Relaxed structures from a DFT study of CNH adsorbed on Al/Co-terminated CoAl(110)

They can include metastable forms and reference structures, such as a clean host or a free molecule. Learned potentials proposed many of the starting structures, and made any amorphous part.

A slab (Al32CCo32HN), relaxed in rev-vdW-DF2 with the first 32 atoms held:
67
Lattice="9.8332 0 0 -3.2777 9.2708 0 0 0 22.5" pbc="T T F"
Al 0 0 6
Co 2.458 0 6
Al 4.917 0 6
Co 7.375 0 6
Co -0.819 2.318 6
Al 1.639 2.318 6
Co 4.097 2.318 6
Al 6.555 2.318 6
Al -1.639 4.635 6
Co 0.819 4.635 6
Al 3.278 4.635 6
Co 5.736 4.635 6
Co -2.458 6.953 6
Al 0 6.953 6
Co 2.458 6.953 6
Al 4.917 6.953 6
Co 0.819 1.159 8.007
Al 3.278 1.159 8.007
Co 5.736 1.159 8.007
Al 8.194 1.159 8.007
Al 0 3.477 8.007
Co 2.458 3.477 8.007
Al 4.917 3.477 8.007
Co 7.375 3.477 8.007
Co -0.819 5.794 8.007
Al 1.639 5.794 8.007
Co 4.097 5.794 8.007
Al 6.555 5.794 8.007
Al -1.639 8.112 8.007
Co 0.819 8.112 8.007
Al 3.278 8.112 8.007
Co 5.736 8.112 8.007
Al 4.917 -0.001 10.045
Co 7.364 0.01 10.013
Al 1.639 2.318 10.004
Co 4.11 2.31 10.008
Al 6.548 2.309 10.014
Co 9 2.332 10.008
Al -1.636 4.64 10.032
Co 0.814 4.634 9.999
Al 3.267 4.644 10.012
Co 5.752 4.628 10.004
Co -2.457 6.947 9.998
Al -0.001 6.951 10.016
Co 2.453 6.96 9.994
Al 4.916 6.953 10.003
Al -3.267 9.264 10.013
Co -0.812 9.267 9.993
Co 0.852 1.171 11.928
Co 2.439 3.458 11.934
Co 4.099 5.826 11.928
Co 5.725 8.083 11.932
Co 7.319 3.388 12.047
Co -0.812 5.803 11.951
Co 0.803 8.087 11.951
Al 8.302 1.107 12.067
Al 3.272 1.153 12.115
Co 5.747 1.176 12.086
Al -0.003 3.473 12.14
Al 4.838 3.557 12.058
Al 1.65 5.778 12.142
Al 6.555 5.787 12.132
Al -1.657 8.116 12.14
Al 3.275 8.102 12.123
C 6.671 2.464 13.39
N 6.146 1.577 14.118
H 5.574 1.714 14.954

A slab (Al32CCo32HN), relaxed in rev-vdW-DF2 with the first 32 atoms held:
67
Lattice="9.8332 0 0 -3.2777 9.2708 0 0 0 22.5" pbc="T T F"
Al 0 0 6
Co 2.458 0 6
Al 4.917 0 6
Co 7.375 0 6
Co -0.819 2.318 6
Al 1.639 2.318 6
Co 4.097 2.318 6
Al 6.555 2.318 6
Al -1.639 4.635 6
Co 0.819 4.635 6
Al 3.278 4.635 6
Co 5.736 4.635 6
Co -2.458 6.953 6
Al 0 6.953 6
Co 2.458 6.953 6
Al 4.917 6.953 6
Co 0.819 1.159 8.007
Al 3.278 1.159 8.007
Co 5.736 1.159 8.007
Al 8.194 1.159 8.007
Al 0 3.477 8.007
Co 2.458 3.477 8.007
Al 4.917 3.477 8.007
Co 7.375 3.477 8.007
Co -0.819 5.794 8.007
Al 1.639 5.794 8.007
Co 4.097 5.794 8.007
Al 6.555 5.794 8.007
Al -1.639 8.112 8.007
Co 0.819 8.112 8.007
Al 3.278 8.112 8.007
Co 5.736 8.112 8.007
Al 0.006 0.004 10.016
Co 2.463 0.001 9.999
Co 7.37 0.008 10.017
Al 1.641 2.316 10.008
Co 4.12 2.315 10.033
Al 6.557 2.322 9.994
Co 8.994 2.326 10.033
Al -1.637 4.641 10.022
Co 0.815 4.637 9.996
Al 3.271 4.635 10.014
Co 5.732 4.617 10.039
Co 2.457 6.949 9.99
Co -2.448 6.957 9.987
Al 0.002 6.952 10.015
Al 4.921 6.958 9.998
Al 1.624 9.251 9.986
Co 0.849 1.165 11.94
Co 2.447 3.462 11.927
Co -0.804 5.807 11.944
Co 4.108 5.814 11.913
Co 0.838 8.108 11.934
Co 5.746 8.107 11.93
Co 5.771 1.14 11.954
Co 7.405 3.413 12.009
Al 3.299 1.167 12.149
Al 0.025 3.477 12.133
Al 1.656 5.784 12.134
Al 6.562 5.821 12.067
Al -1.626 8.125 12.139
Al 3.301 8.08 12.117
Al 8.274 1.103 12.198
Al 4.813 3.559 12.286
C 6.516 2.155 13.202
N 6.219 3.355 13.719
H 6.563 3.686 14.625

A slab (Al32CCo32HN), relaxed in rev-vdW-DF2 with the first 32 atoms held:
67
Lattice="9.8332 0 0 -3.2777 9.2708 0 0 0 22.5" pbc="T T F"
Al 0 0 6
Co 2.458 0 6
Al 4.917 0 6
Co 7.375 0 6
Co -0.819 2.318 6
Al 1.639 2.318 6
Co 4.097 2.318 6
Al 6.555 2.318 6
Al -1.639 4.635 6
Co 0.819 4.635 6
Al 3.278 4.635 6
Co 5.736 4.635 6
Co -2.458 6.953 6
Al 0 6.953 6
Co 2.458 6.953 6
Al 4.917 6.953 6
Co 0.819 1.159 8.007
Al 3.278 1.159 8.007
Co 5.736 1.159 8.007
Al 8.194 1.159 8.007
Al 0 3.477 8.007
Co 2.458 3.477 8.007
Al 4.917 3.477 8.007
Co 7.375 3.477 8.007
Co -0.819 5.794 8.007
Al 1.639 5.794 8.007
Co 4.097 5.794 8.007
Al 6.555 5.794 8.007
Al -1.639 8.112 8.007
Co 0.819 8.112 8.007
Al 3.278 8.112 8.007
Co 5.736 8.112 8.007
Al 0.006 0.009 10.028
Co 2.459 0.002 9.996
Al 4.917 0 10.015
Co -0.818 2.319 9.997
Al 1.642 2.323 10.016
Co 4.097 2.317 9.994
Al 6.555 2.318 10.015
Al -1.639 4.636 10.015
Co 0.819 4.636 9.995
Al 3.274 4.63 10.017
Co 5.735 4.635 9.997
Al 4.91 6.945 10.028
Al 0 6.953 10.015
Co 2.458 6.952 9.998
Co 7.354 6.968 10.012
Co 4.117 9.256 10.012
Co 0.836 1.183 11.938
Co 5.738 1.158 11.929
Co 2.458 3.475 11.948
Co 7.375 3.476 11.944
Co -0.82 5.795 11.931
Co 4.082 5.771 11.938
Co 0.821 8.111 11.945
Al 3.288 1.161 12.144
Al 8.183 1.174 12.109
Al -0.001 3.487 12.145
Al 4.917 3.466 12.144
Al 1.63 5.791 12.145
Al 6.568 5.777 12.107
Al -1.618 8.106 12.105
Al 3.261 8.118 12.113
Co 5.737 8.112 12.076
C 5.748 8.128 13.822
N 5.659 8.167 15.021
H 6.249 8.026 15.831

A slab (Al32CCo32HN), relaxed in rev-vdW-DF2 with the first 32 atoms held:
67
Lattice="9.8332 0 0 -3.2777 9.2708 0 0 0 22.5" pbc="T T F"
Al 0 0 6
Co 2.458 0 6
Al 4.917 0 6
Co 7.375 0 6
Co -0.819 2.318 6
Al 1.639 2.318 6
Co 4.097 2.318 6
Al 6.555 2.318 6
Al -1.639 4.635 6
Co 0.819 4.635 6
Al 3.278 4.635 6
Co 5.736 4.635 6
Co -2.458 6.953 6
Al 0 6.953 6
Co 2.458 6.953 6
Al 4.917 6.953 6
Co 0.819 1.159 8.007
Al 3.278 1.159 8.007
Co 5.736 1.159 8.007
Al 8.194 1.159 8.007
Al 0 3.477 8.007
Co 2.458 3.477 8.007
Al 4.917 3.477 8.007
Co 7.375 3.477 8.007
Co -0.819 5.794 8.007
Al 1.639 5.794 8.007
Co 4.097 5.794 8.007
Al 6.555 5.794 8.007
Al -1.639 8.112 8.007
Co 0.819 8.112 8.007
Al 3.278 8.112 8.007
Co 5.736 8.112 8.007
Co 2.455 0.008 10.003
Al 4.915 0.002 10.006
Co -0.811 2.317 10.003
Al 1.638 2.317 10.03
Co 4.093 2.327 10.003
Al 6.566 2.309 10.018
Al -1.637 4.635 10.006
Co 0.829 4.634 10.003
Al 3.284 4.644 10.002
Co 5.733 4.633 10.005
Co 2.457 6.95 10.005
Al 4.914 6.949 10.028
Al -0.012 6.961 10.018
Co 7.366 6.952 9.999
Co 4.099 9.262 9.999
Al 6.554 9.269 10.02
Co 5.731 1.126 11.931
Co 7.409 3.489 11.936
Co -0.849 5.779 11.931
Co 0.819 8.149 11.936
Co 0.815 1.153 11.951
Co 2.532 3.582 12.003
Co 4.044 5.72 12.016
Co 5.73 8.104 11.95
Al 8.184 1.16 12.139
Al 4.998 3.417 12.107
Al 1.555 5.852 12.107
Al -1.635 8.103 12.139
Al 3.271 1.194 12.156
Al 0.035 3.483 12.156
Al 6.535 5.789 12.151
Al 3.279 8.092 12.15
C 3.231 4.571 13.413
N 3.281 4.644 14.652
H 3.784 5.357 15.187
